Relaxed structures from a DFT study of interstitial Cu at the single Shockley stacking fault (4,2) on (0001) in SiC (P63mc)

They can include metastable forms and reference structures, such as a clean host or a free molecule. Learned potentials proposed many of the starting structures, and made any amorphous part.

A guest at one site (C144CuSi144, charge +1), relaxed in r2SCAN:
289
Lattice="9.2357 -5.3322 0 0 10.6644 0 -1.5393 -0.8887 30.214" pbc="T T T"
C 4.604 -2.667 1.885
C 7.614 -2.618 1.852
C -0.023 -0.013 1.865
C 3.102 -0.013 1.865
C 6.151 0.014 1.885
C 1.54 2.694 1.865
C 4.701 2.714 1.852
C 7.711 2.665 1.885
C -0.008 5.321 1.885
C 3.087 5.321 1.885
C 6.164 5.346 1.885
C 1.54 7.903 1.852
Si 9.085 -3.467 2.442
Si 3.23 1.865 2.442
Si 1.54 9.602 2.442
Si 6.125 -3.553 2.519
Si 4.627 -0.893 2.519
Si 7.679 -0.861 2.519
Si 6.19 1.779 2.519
Si 7.688 4.439 2.519
Si 1.54 4.454 2.519
Si 4.636 4.471 2.519
Si -0.015 7.081 2.519
Si 3.094 7.081 2.519
Cu 1.539 0.889 3.19
C 6.152 -3.552 4.406
C 1.54 -0.918 4.432
C 4.618 -0.888 4.408
C 7.692 -0.885 4.406
C -0.026 1.793 4.432
C 3.105 1.793 4.432
C 6.163 1.78 4.406
C 1.54 4.444 4.408
C 4.623 4.447 4.406
C 7.697 4.444 4.408
C 0 7.105 4.406
C 3.08 7.105 4.406
Si 7.683 -4.447 5.049
Si 3.09 -1.787 5.049
Si 6.157 -1.777 5.044
Si 4.633 0.885 5.049
Si 7.697 0.889 5.044
Si -0.003 3.57 5.049
Si 3.083 3.57 5.049
Si 6.158 3.556 5.044
Si 1.54 6.221 5.044
Si 4.618 6.221 5.044
Si -0.01 8.877 5.049
Si 1.54 0.889 5.255
C 7.695 -4.446 6.935
C 3.082 -1.777 6.935
C 6.159 -1.778 6.928
C 4.62 0.887 6.935
C 7.697 0.889 6.927
C 0.002 3.558 6.935
C 3.078 3.558 6.935
C 6.156 3.554 6.928
C 1.54 6.223 6.928
C 4.618 6.221 6.927
C -0.003 8.887 6.935
C 1.54 0.889 7.046
Si 4.622 -2.668 7.57
Si 7.696 -2.665 7.57
Si -0.024 -0.014 7.603
Si 3.104 -0.014 7.603
Si 6.162 -0.002 7.57
Si 1.54 2.695 7.603
Si 4.619 2.667 7.57
Si 7.693 2.664 7.57
Si 0 5.337 7.57
Si 3.079 5.337 7.57
Si 6.153 5.331 7.57
Si 1.54 7.998 7.57
C 4.62 -2.667 9.457
C 7.698 -2.666 9.458
C -0.006 -0.003 9.476
C 3.085 -0.003 9.476
C 6.159 0 9.457
C 1.54 2.674 9.476
C 4.617 2.666 9.458
C 7.695 2.665 9.457
C 0 5.335 9.457
C 3.079 5.335 9.457
C 6.156 5.332 9.457
C 1.54 8 9.458
Si 7.691 -4.442 10.095
Si 3.081 -1.782 10.095
Si 6.158 -1.777 10.088
Si 1.54 0.889 10.096
Si 4.624 0.89 10.095
Si 7.697 0.889 10.089
Si -0.003 3.559 10.095
Si 3.082 3.559 10.095
Si 6.157 3.555 10.088
Si 1.54 6.222 10.088
Si 4.618 6.221 10.089
Si -0.002 8.882 10.095
C 7.695 -4.442 11.973
C 3.079 -1.779 11.973
C 6.157 -1.777 11.97
C 1.54 0.889 11.974
C 4.62 0.89 11.974
C 7.697 0.889 11.97
C -0.002 3.556 11.973
C 3.081 3.556 11.973
C 6.158 3.555 11.97
C 1.54 6.221 11.97
C 4.618 6.221 11.97
C 0 8.885 11.973
Si 6.156 -3.554 12.602
Si 1.539 -0.89 12.602
Si 4.618 -0.889 12.601
Si 7.695 -0.888 12.602
Si -0.001 1.778 12.602
Si 3.08 1.778 12.602
Si 6.159 1.778 12.602
Si 1.539 4.444 12.601
Si 4.619 4.445 12.602
Si 7.696 4.444 12.601
Si 0 7.108 12.602
Si 3.079 7.108 12.602
C 6.157 -3.554 14.484
C 1.539 -0.889 14.484
C 4.618 -0.888 14.484
C 7.696 -0.888 14.484
C 0 1.778 14.484
C 3.079 1.778 14.484
C 6.158 1.778 14.484
C 1.539 4.444 14.484
C 4.619 4.444 14.484
C 7.696 4.444 14.484
C 0 7.109 14.484
C 3.079 7.109 14.484
Si 4.618 -2.666 15.111
Si 7.696 -2.666 15.111
Si 0 0 15.11
Si 3.079 0 15.111
Si 6.157 0.001 15.111
Si 1.539 2.666 15.111
Si 4.618 2.667 15.111
Si 7.697 2.666 15.111
Si 0 5.332 15.111
Si 3.079 5.332 15.111
Si 6.157 5.333 15.111
Si 1.539 7.998 15.111
C 4.618 -2.666 16.995
C 7.696 -2.666 16.995
C 0 0 16.994
C 3.079 0 16.994
C 6.157 0 16.995
C 1.539 2.666 16.994
C 4.618 2.666 16.995
C 7.697 2.666 16.995
C 0 5.332 16.995
C 3.079 5.332 16.995
C 6.157 5.332 16.995
C 1.539 7.998 16.995
Si 7.696 -4.443 17.624
Si 3.078 -1.777 17.624
Si 6.157 -1.777 17.624
Si 1.539 0.889 17.624
Si 4.618 0.889 17.624
Si 7.696 0.889 17.624
Si 0 3.555 17.624
Si 3.079 3.555 17.624
Si 6.157 3.555 17.624
Si 1.539 6.221 17.624
Si 4.618 6.221 17.624
Si 0 8.887 17.624
C 7.696 -4.443 19.516
C 3.078 -1.777 19.516
C 6.157 -1.777 19.516
C 1.539 0.889 19.516
C 4.618 0.889 19.516
C 7.696 0.889 19.516
C 0 3.555 19.516
C 3.078 3.555 19.516
C 6.157 3.555 19.516
C 1.539 6.221 19.516
C 4.618 6.221 19.516
C 0 8.887 19.516
Si 4.618 -2.666 20.137
Si 7.696 -2.666 20.137
Si 0 0 20.137
Si 3.078 0 20.137
Si 6.157 0 20.137
Si 1.539 2.666 20.137
Si 4.618 2.666 20.137
Si 7.696 2.666 20.137
Si 0 5.332 20.137
Si 3.079 5.332 20.137
Si 6.157 5.332 20.137
Si 1.539 7.999 20.137
C 4.618 -2.666 22.024
C 7.697 -2.666 22.025
C 0 0 22.025
C 3.078 0 22.025
C 6.157 0 22.024
C 1.539 2.666 22.025
C 4.618 2.666 22.024
C 7.696 2.667 22.025
C 0 5.333 22.024
C 3.079 5.332 22.024
C 6.157 5.332 22.025
C 1.539 7.999 22.025
Si 4.617 -0.889 22.65
Si 7.697 -0.889 22.65
Si 6.157 1.778 22.65
Si 1.539 4.443 22.65
Si 4.618 4.444 22.65
Si 3.078 7.11 22.65
Si 6.157 -3.555 22.651
Si 1.539 -0.888 22.651
Si 0 1.777 22.651
Si 3.078 1.777 22.651
Si 7.697 4.444 22.651
Si 0 7.11 22.651
C 6.157 -3.555 24.546
C 1.539 -0.888 24.548
C 4.617 -0.889 24.545
C 7.697 -0.889 24.545
C 0 1.777 24.548
C 3.078 1.777 24.546
C 6.157 1.778 24.545
C 1.539 4.443 24.545
C 4.618 4.444 24.545
C 7.697 4.444 24.548
C 0 7.11 24.546
C 3.078 7.11 24.545
Si 4.618 -2.666 25.162
Si 7.696 -2.666 25.164
Si 0 0 25.166
Si 3.079 0 25.164
Si 6.157 0 25.16
Si 1.539 2.666 25.164
Si 4.618 2.666 25.162
Si 7.696 2.666 25.164
Si 0 5.332 25.162
Si 3.079 5.332 25.16
Si 6.157 5.332 25.164
Si 1.539 7.998 25.164
C 6.157 0 27.05
C 3.079 5.332 27.05
C 4.618 -2.666 27.054
C 7.696 -2.665 27.057
C 0 0 27.062
C 3.08 0 27.057
C 1.54 2.667 27.057
C 4.617 2.666 27.054
C 7.696 2.666 27.057
C 0 5.333 27.054
C 6.156 5.332 27.057
C 1.54 7.998 27.057
Si 7.694 -4.442 27.675
Si 3.081 -1.778 27.674
Si 6.156 -1.774 27.67
Si 1.542 0.89 27.675
Si 4.621 0.888 27.67
Si 7.694 0.887 27.67
Si 0 3.557 27.674
Si 3.08 3.558 27.67
Si 6.155 3.554 27.674
Si 1.542 6.219 27.67
Si 4.615 6.221 27.67
Si 0 8.885 27.675
C 7.691 -4.44 29.574
C 3.082 -1.779 29.568
C 6.154 -1.77 29.563
C 1.546 0.893 29.574
C 4.626 0.889 29.563
C 7.692 0.883 29.563
C 0 3.559 29.568
C 3.082 3.562 29.563
C 6.154 3.553 29.568
C 1.544 6.215 29.563
C 4.61 6.221 29.563
C 0 8.88 29.574
Si 6.137 -3.543 30.167
Si 1.545 -0.892 30.184
Si 4.616 -0.884 30.196
Si 7.694 -0.892 30.196
Si 0 1.784 30.184
Si 3.099 1.789 30.167
Si 6.162 1.777 30.196
Si 1.542 4.44 30.196
Si 4.62 4.448 30.196
Si 7.691 4.441 30.184
Si 0 7.087 30.167
Si 3.075 7.11 30.196

A guest at one site (C144CuSi144, charge +1), relaxed in r2SCAN:
289
Lattice="9.2357 -5.3322 0 0 10.6644 0 -1.5393 -0.8887 30.214" pbc="T T T"
C 4.618 -2.666 1.89
C 7.696 -2.666 1.89
C 0 0 1.891
C 3.078 0 1.89
C 6.157 0 1.89
C 1.539 2.666 1.89
C 4.617 2.666 1.89
C 7.696 2.666 1.89
C 0 5.332 1.89
C 3.078 5.332 1.89
C 6.157 5.332 1.89
C 1.539 7.998 1.89
Si 6.157 -3.555 2.509
Si 1.539 -0.889 2.51
Si 4.618 -0.889 2.509
Si 7.696 -0.889 2.509
Si 0 1.777 2.51
Si 3.078 1.777 2.509
Si 6.157 1.777 2.509
Si 1.539 4.444 2.509
Si 4.618 4.443 2.509
Si 7.696 4.443 2.51
Si 0 7.11 2.509
Si 3.079 7.11 2.509
C 6.157 -3.555 4.4
C 1.539 -0.889 4.401
C 4.618 -0.889 4.399
C 7.696 -0.888 4.399
C 0 1.778 4.401
C 3.078 1.777 4.4
C 6.156 1.777 4.399
C 1.539 4.444 4.399
C 4.617 4.443 4.399
C 7.696 4.443 4.401
C 0 7.11 4.4
C 3.079 7.109 4.399
Si 7.696 -4.443 5.02
Si 3.079 -1.778 5.019
Si 6.158 -1.777 5.018
Si 1.539 0.889 5.02
Si 4.618 0.888 5.018
Si 7.695 0.889 5.018
Si 0 3.556 5.019
Si 3.078 3.555 5.018
Si 6.156 3.554 5.019
Si 1.54 6.221 5.018
Si 4.617 6.22 5.018
Si 0 8.887 5.02
C 7.696 -4.443 6.913
C 3.081 -1.779 6.912
C 6.159 -1.776 6.91
C 1.539 0.889 6.913
C 4.618 0.887 6.91
C 7.694 0.889 6.91
C 0 3.558 6.912
C 3.077 3.556 6.91
C 6.154 3.553 6.912
C 1.541 6.222 6.91
C 4.617 6.219 6.91
C 0 8.886 6.913
Si 4.624 -2.67 7.53
Si 7.697 -2.664 7.532
Si 0 0 7.535
Si 3.08 -0.002 7.532
Si 6.157 0 7.536
Si 1.539 2.668 7.532
Si 4.612 2.663 7.53
Si 7.694 2.665 7.532
Si 0 5.339 7.53
Si 3.078 5.332 7.536
Si 6.155 5.331 7.532
Si 1.541 7.997 7.532
C 4.632 -2.675 9.427
C 7.7 -2.661 9.432
C 0 0 9.436
C 3.081 -0.006 9.432
C 6.157 0 9.438
C 1.535 2.671 9.432
C 4.603 2.658 9.427
C 7.69 2.667 9.432
C 0 5.349 9.427
C 3.078 5.332 9.438
C 6.154 5.326 9.432
C 1.545 7.999 9.432
Si 7.694 -4.442 10.04
Si 3.099 -1.789 10.023
Si 1.542 0.89 10.04
Si 6.137 3.543 10.023
Si 0 3.578 10.023
Si 0 8.884 10.04
Si 6.163 -1.777 10.056
Si 4.616 0.883 10.056
Si 7.693 0.893 10.056
Si 3.073 3.556 10.056
Si 1.543 6.225 10.056
Si 4.62 6.216 10.056
C 7.674 -4.43 11.93
C 3.163 -1.826 11.918
C 1.562 0.902 11.93
C 6.073 3.506 11.918
C 0 3.652 11.918
C 0 8.861 11.93
C 6.172 -1.777 11.953
C 4.611 0.875 11.953
C 7.688 0.901 11.953
C 3.063 3.556 11.953
C 1.547 6.234 11.953
C 4.625 6.207 11.953
Si 1.693 -0.978 12.513
Si 0 1.955 12.513
Si 7.542 4.354 12.513
Si 6.149 -3.551 12.588
Si 4.651 -0.891 12.588
Si 7.682 -0.859 12.588
Si 6.139 1.75 12.588
Si 3.086 1.782 12.588
Si 4.585 4.441 12.588
Si 1.554 4.473 12.588
Si 0 7.101 12.588
Si 3.097 7.082 12.588
Cu -0.001 0 13.244
C 6.157 -3.555 14.477
C 1.565 -0.904 14.501
C 4.623 -0.891 14.476
C 7.696 -0.883 14.476
C 0 1.807 14.501
C 3.078 1.777 14.477
C 6.153 1.774 14.476
C 1.54 4.449 14.476
C 4.613 4.441 14.476
C 7.671 4.429 14.501
C 0 7.11 14.477
C 3.083 7.106 14.476
Si 4.618 -2.666 15.112
Si 7.686 -2.656 15.118
Si 3.093 0.004 15.118
Si 6.157 0 15.113
Si 1.55 2.676 15.118
Si 4.617 2.666 15.112
Si 7.693 2.652 15.118
Si 0 5.333 15.112
Si 3.079 5.332 15.113
Si 6.143 5.336 15.118
Si 1.543 7.984 15.118
Si 0 0 15.318
C 4.616 -2.665 16.997
C 7.694 -2.666 17.003
C 3.08 0.002 17.003
C 6.157 0 16.996
C 1.542 2.666 17.003
C 4.619 2.667 16.997
C 7.698 2.663 17.003
C 0 5.33 16.997
C 3.079 5.332 16.996
C 6.156 5.335 17.003
C 1.538 7.996 17.003
C 0 0 17.111
Si 3.079 -1.778 17.639
Si 6.153 -1.775 17.639
Si 4.622 0.891 17.639
Si 7.696 0.884 17.639
Si 0 3.555 17.639
Si 3.082 3.557 17.639
Si 6.157 3.554 17.639
Si 1.54 6.216 17.639
Si 4.614 6.223 17.639
Si 7.672 -4.43 17.671
Si 1.564 0.903 17.671
Si 0 8.859 17.671
C 7.69 -4.44 19.544
C 3.078 -1.777 19.527
C 6.156 -1.776 19.526
C 1.546 0.892 19.544
C 4.62 0.89 19.526
C 7.696 0.887 19.526
C 0 3.554 19.527
C 3.08 3.556 19.526
C 6.158 3.555 19.527
C 1.539 6.219 19.526
C 4.616 6.222 19.526
C 0 8.88 19.544
Si 4.617 -2.666 20.157
Si 7.695 -2.661 20.163
Si 0 0 20.164
Si 3.084 -0.001 20.163
Si 6.157 0 20.157
Si 1.541 2.671 20.163
Si 4.619 2.666 20.157
Si 7.693 2.662 20.163
Si 0 5.332 20.157
Si 3.079 5.332 20.157
Si 6.152 5.331 20.163
Si 1.543 7.994 20.163
C 4.618 -2.666 22.038
C 7.696 -2.664 22.041
C 0 0 22.041
C 3.081 -0.001 22.041
C 6.157 0 22.038
C 1.54 2.668 22.041
C 4.618 2.666 22.038
C 7.695 2.665 22.041
C 0 5.333 22.038
C 3.079 5.332 22.038
C 6.155 5.331 22.041
C 1.541 7.997 22.041
Si 6.157 -3.555 22.674
Si 1.54 -0.889 22.675
Si 4.619 -0.889 22.674
Si 7.696 -0.887 22.674
Si 0 1.779 22.675
Si 3.079 1.778 22.674
Si 6.156 1.777 22.674
Si 1.539 4.445 22.674
Si 4.617 4.443 22.674
Si 7.695 4.443 22.675
Si 0 7.109 22.674
Si 3.08 7.109 22.674
C 6.157 -3.555 24.562
C 1.54 -0.889 24.562
C 4.618 -0.889 24.562
C 7.696 -0.888 24.562
C 0 1.778 24.562
C 3.079 1.777 24.562
C 6.156 1.777 24.562
C 1.539 4.444 24.562
C 4.617 4.443 24.562
C 7.696 4.443 24.562
C 0 7.11 24.562
C 3.079 7.109 24.562
Si 4.618 -2.666 25.188
Si 7.696 -2.666 25.187
Si 0 0 25.187
Si 3.079 0 25.187
Si 6.157 0 25.188
Si 1.539 2.666 25.187
Si 4.618 2.666 25.188
Si 7.696 2.666 25.187
Si 0 5.333 25.188
Si 3.079 5.332 25.188
Si 6.157 5.332 25.187
Si 1.54 7.998 25.187
C 4.618 -2.666 27.072
C 7.696 -2.666 27.072
C 0 0 27.071
C 3.079 0 27.072
C 6.157 0 27.072
C 1.539 2.666 27.072
C 4.618 2.666 27.072
C 7.696 2.666 27.072
C 0 5.332 27.072
C 3.079 5.332 27.072
C 6.157 5.332 27.072
C 1.539 7.998 27.072
Si 7.696 -4.444 27.697
Si 3.078 -1.777 27.697
Si 6.157 -1.777 27.697
Si 1.539 0.889 27.697
Si 4.618 0.889 27.697
Si 7.696 0.889 27.697
Si 0 3.555 27.697
Si 3.078 3.555 27.697
Si 6.157 3.555 27.697
Si 1.539 6.221 27.697
Si 4.618 6.221 27.697
Si 0 8.887 27.697
C 7.696 -4.444 29.583
C 3.078 -1.777 29.583
C 6.157 -1.777 29.583
C 1.539 0.889 29.583
C 4.618 0.889 29.583
C 7.696 0.889 29.583
C 0 3.555 29.583
C 3.078 3.555 29.583
C 6.157 3.555 29.583
C 1.539 6.221 29.583
C 4.618 6.221 29.583
C 0 8.887 29.583
Si 3.079 -3.555 30.21
Si 6.157 -3.555 30.211
Si -1.539 -0.889 30.211
Si 1.539 -0.889 30.21
Si 4.618 -0.889 30.21
Si 0 1.777 30.21
Si 3.078 1.777 30.21
Si 6.157 1.777 30.211
Si -1.539 4.444 30.21
Si 1.539 4.443 30.21
Si 4.618 4.443 30.211
Si 0 7.11 30.211

A guest at one site (C144CuSi144, charge +1), relaxed in r2SCAN:
289
Lattice="9.2357 -5.3322 0 0 10.6644 0 -1.5393 -0.8887 30.214" pbc="T T T"
C -0.001 0 1.813
C 4.617 -2.666 1.888
C 7.677 -2.647 1.874
C 3.104 0.007 1.874
C 6.157 0 1.887
C 7.689 2.64 1.874
C 1.558 2.685 1.874
C 4.617 2.666 1.888
C -0.001 5.332 1.888
C 3.078 5.332 1.887
C 6.131 5.339 1.874
C 1.546 7.972 1.874
Si 1.621 -0.936 2.442
Si -0.001 1.872 2.442
Si 7.614 4.396 2.442
Si 6.152 -3.552 2.512
Si 4.632 -0.892 2.516
Si 7.692 -0.874 2.516
Si 3.083 1.78 2.512
Si 6.146 1.767 2.516
Si 4.603 4.44 2.516
Si 1.543 4.458 2.516
Si 0 7.104 2.512
Si 3.088 7.099 2.516
Cu 0 0.001 3.789
C 6.132 -3.54 4.404
C 1.605 -0.927 4.434
C 4.623 -0.887 4.408
C 7.693 -0.884 4.408
C 3.104 1.792 4.404
C 6.155 1.772 4.408
C 0 1.854 4.434
C 1.543 4.448 4.408
C 4.612 4.445 4.408
C 7.63 4.406 4.434
C 0 7.081 4.404
C 3.08 7.105 4.408
Si 6.156 -1.765 5.044
Si 4.629 0.884 5.044
Si 7.686 0.882 5.044
Si 3.079 3.567 5.044
Si 1.549 6.215 5.044
Si 4.607 6.216 5.044
Si 7.611 -4.394 5.111
Si 3.11 -1.795 5.055
Si 1.625 0.938 5.111
Si 6.125 3.537 5.055
Si 0 3.592 5.055
Si 0 8.789 5.111
C 3.086 -1.781 6.935
C 6.159 -1.776 6.929
C 4.618 0.888 6.929
C 7.695 0.89 6.929
C 0 3.564 6.935
C 3.077 3.556 6.929
C 6.15 3.551 6.935
C 1.541 6.223 6.929
C 4.618 6.22 6.929
C 7.69 -4.439 6.958
C 1.546 0.893 6.958
C 0 8.88 6.958
Si 4.624 -2.669 7.573
Si 7.697 -2.652 7.58
Si 0 0.001 7.575
Si 3.09 -0.006 7.58
Si 6.157 0.001 7.57
Si 1.539 2.68 7.58
Si 4.613 2.664 7.573
Si 7.685 2.66 7.58
Si 0 5.339 7.573
Si 3.079 5.333 7.57
Si 6.146 5.326 7.58
Si 1.551 7.993 7.58
C 4.621 -2.667 9.459
C 7.698 -2.662 9.462
C 0.001 0.001 9.457
C 3.081 -0.001 9.462
C 6.158 0.001 9.457
C 1.539 2.67 9.462
C 4.616 2.665 9.459
C 7.694 2.666 9.462
C 0.001 5.336 9.459
C 3.079 5.333 9.457
C 6.155 5.331 9.462
C 1.543 7.998 9.462
Si 7.696 -4.442 10.089
Si 3.082 -1.778 10.092
Si 6.158 -1.775 10.091
Si 1.541 0.89 10.089
Si 4.62 0.889 10.091
Si 7.696 0.889 10.091
Si 0.001 3.559 10.092
Si 3.079 3.557 10.091
Si 6.155 3.554 10.092
Si 1.541 6.221 10.091
Si 4.617 6.221 10.091
Si 0.001 8.887 10.089
C 7.697 -4.443 11.969
C 3.08 -1.777 11.971
C 6.158 -1.776 11.97
C 1.54 0.889 11.969
C 4.619 0.889 11.97
C 7.697 0.889 11.97
C 0.001 3.557 11.971
C 3.079 3.556 11.97
C 6.157 3.555 11.971
C 1.54 6.221 11.97
C 4.618 6.222 11.97
C 0.001 8.888 11.969
Si 6.158 -3.554 12.6
Si 1.54 -0.888 12.6
Si 4.619 -0.888 12.601
Si 7.697 -0.888 12.601
Si 0.001 1.778 12.6
Si 3.08 1.778 12.6
Si 6.158 1.778 12.601
Si 1.54 4.444 12.601
Si 4.618 4.444 12.601
Si 7.697 4.444 12.6
Si 0.001 7.11 12.6
Si 3.079 7.11 12.601
C 6.158 -3.554 14.482
C 1.54 -0.888 14.482
C 4.619 -0.888 14.483
C 7.697 -0.888 14.483
C 0.001 1.778 14.482
C 3.079 1.778 14.482
C 6.158 1.778 14.483
C 1.54 4.444 14.483
C 4.619 4.444 14.483
C 7.697 4.444 14.482
C 0.001 7.11 14.482
C 3.079 7.11 14.483
Si 4.619 -2.666 15.11
Si 7.697 -2.666 15.11
Si 0.001 0.001 15.11
Si 3.079 0.001 15.11
Si 6.158 0.001 15.111
Si 1.54 2.667 15.11
Si 4.619 2.667 15.11
Si 7.697 2.667 15.11
Si 0.001 5.333 15.11
Si 3.079 5.333 15.111
Si 6.158 5.333 15.11
Si 1.54 7.999 15.11
C 4.619 -2.666 16.994
C 7.697 -2.666 16.994
C 0.001 0 16.994
C 3.079 0 16.994
C 6.158 0 16.994
C 1.54 2.667 16.994
C 4.618 2.667 16.994
C 7.697 2.667 16.994
C 0.001 5.333 16.994
C 3.079 5.333 16.994
C 6.158 5.333 16.994
C 1.54 7.999 16.994
Si 7.697 -4.443 17.624
Si 3.079 -1.777 17.624
Si 6.158 -1.777 17.625
Si 1.54 0.889 17.624
Si 4.618 0.889 17.625
Si 7.697 0.889 17.625
Si 0.001 3.555 17.624
Si 3.079 3.555 17.625
Si 6.158 3.555 17.624
Si 1.54 6.221 17.625
Si 4.618 6.221 17.625
Si 0.001 8.888 17.624
C 7.697 -4.443 19.516
C 3.079 -1.777 19.516
C 6.157 -1.777 19.516
C 1.539 0.889 19.516
C 4.618 0.889 19.516
C 7.697 0.889 19.516
C 0 3.555 19.516
C 3.079 3.555 19.516
C 6.157 3.555 19.516
C 1.54 6.221 19.516
C 4.618 6.221 19.516
C 0 8.887 19.516
Si 4.618 -2.666 20.137
Si 7.697 -2.666 20.138
Si 0 0 20.138
Si 3.079 0 20.137
Si 6.157 0 20.137
Si 1.539 2.666 20.137
Si 4.618 2.666 20.138
Si 7.697 2.666 20.138
Si 0 5.332 20.137
Si 3.079 5.332 20.137
Si 6.157 5.332 20.138
Si 1.54 7.999 20.138
C 4.618 -2.666 22.025
C 7.696 -2.666 22.025
C 0 0 22.025
C 3.078 0 22.025
C 6.157 0 22.025
C 1.539 2.666 22.025
C 4.618 2.666 22.025
C 7.696 2.666 22.025
C 0 5.332 22.025
C 3.078 5.332 22.025
C 6.157 5.332 22.025
C 1.539 7.998 22.025
Si 6.157 -3.555 22.652
Si 1.539 -0.889 22.652
Si 4.618 -0.889 22.652
Si 7.696 -0.888 22.652
Si 0 1.777 22.652
Si 3.078 1.777 22.652
Si 6.157 1.777 22.652
Si 1.539 4.444 22.652
Si 4.618 4.443 22.652
Si 7.696 4.444 22.652
Si 0 7.11 22.652
Si 3.079 7.109 22.652
C 6.157 -3.555 24.547
C 1.539 -0.889 24.547
C 4.617 -0.889 24.547
C 7.696 -0.888 24.547
C -0.001 1.777 24.547
C 3.077 1.777 24.547
C 6.156 1.777 24.547
C 1.539 4.443 24.547
C 4.617 4.443 24.547
C 7.696 4.443 24.548
C 0 7.11 24.547
C 3.079 7.109 24.547
Si 4.618 -2.666 25.165
Si 7.696 -2.665 25.164
Si 0 0 25.165
Si 3.078 -0.001 25.165
Si 6.156 0 25.165
Si 1.538 2.666 25.165
Si 4.616 2.665 25.164
Si 7.696 2.666 25.165
Si 0 5.332 25.165
Si 3.078 5.332 25.165
Si 6.156 5.332 25.165
Si 1.54 7.998 25.164
C 4.618 -2.666 27.057
C 7.696 -2.664 27.057
C 0 0 27.058
C 3.078 -0.001 27.057
C 6.156 0.001 27.057
C 1.537 2.666 27.057
C 4.615 2.665 27.057
C 7.696 2.666 27.058
C 0 5.333 27.057
C 3.078 5.331 27.057
C 6.156 5.332 27.058
C 1.541 7.997 27.057
Si 7.696 -4.44 27.672
Si 3.08 -1.779 27.676
Si 6.156 -1.776 27.676
Si 1.54 0.889 27.674
Si 4.615 0.887 27.676
Si 7.696 0.887 27.674
Si -0.001 3.557 27.676
Si 3.076 3.554 27.676
Si 6.153 3.553 27.672
Si 1.54 6.22 27.676
Si 4.616 6.221 27.674
Si 0.002 8.885 27.672
C 7.696 -4.438 29.567
C 3.081 -1.779 29.571
C 6.156 -1.774 29.571
C 1.541 0.89 29.569
C 4.615 0.887 29.571
C 7.696 0.885 29.569
C 0 3.558 29.571
C 3.075 3.554 29.571
C 6.152 3.552 29.567
C 1.541 6.219 29.571
C 4.614 6.222 29.569
C 0.004 8.884 29.567
Si 6.149 -3.549 30.185
Si 1.547 -0.885 30.185
Si 4.617 -0.889 30.199
Si 7.696 -0.89 30.199
Si 0.006 1.783 30.185
Si 3.079 1.778 30.199
Si 6.155 1.768 30.185
Si 1.539 4.443 30.199
Si 4.609 4.447 30.185
Si 7.696 4.443 30.161
Si 0.001 7.101 30.185
Si 3.076 7.11 30.199
